Relaxed surfaces of CuAlSe2 (Pmc21)

Miller indices refer to the conventional cell with roughly a = 3.9 Å, b = 6.8 Å, c = 6.4 Å. A slab's termination, or an adsorbate's site, needn't be the most stable one. Unless it was free, the lattice is the bulk crystal's, which may come from another functional.

A (010) slab (4 Al, 4 Cu and 8 Se atoms), relaxed in r2SCAN+rVV10:
16
Lattice="3.8441 0 0 0 6.4408 0 0 0 25.5063" pbc="T T F"
Se 0 3.962 6.859
Cu 0 6.126 7.678
Se 1.922 0.913 8.224
Al 1.922 3.354 8.155
Se 1.922 4.103 10.428
Al 1.922 0.062 10.46
Cu 0 3.196 11.535
Se 0 0.822 11.691
Se 0 4.042 13.816
Cu 0 6.417 13.971
Al 1.922 3.282 15.046
Se 1.922 0.882 15.078
Se 1.922 4.133 17.282
Al 1.922 0.133 17.351
Cu 0 2.906 17.828
Se 0 0.742 18.647

A (010) slab (6 Al, 6 Cu and 12 Se atoms), relaxed in r2SCAN+rVV10 with the first 8 atoms held:
24
Lattice="3.8441 0 0 0 6.4408 0 0 0 32.2821" pbc="T T F"
Se 0 3.998 13.846
Cu 0 6.381 13.938
Se 1.922 0.865 15.03
Al 1.922 3.247 15.047
Al 1.922 0.026 17.235
Se 1.922 4.086 17.252
Cu 0 3.161 18.344
Se 0 0.778 18.436
Se 0 3.928 6.864
Cu 0 6.093 7.674
Se 1.922 0.879 8.214
Al 1.922 3.32 8.161
Al 1.922 0.024 10.448
Se 1.922 4.066 10.436
Cu 0 3.17 11.554
Se 0 0.791 11.67
Se 0 4.011 20.612
Cu 0 6.39 20.728
Se 1.922 0.845 21.846
Al 1.922 3.244 21.834
Al 1.922 0.1 24.121
Se 1.922 4.099 24.068
Cu 0 2.873 24.608
Se 0 0.707 25.418
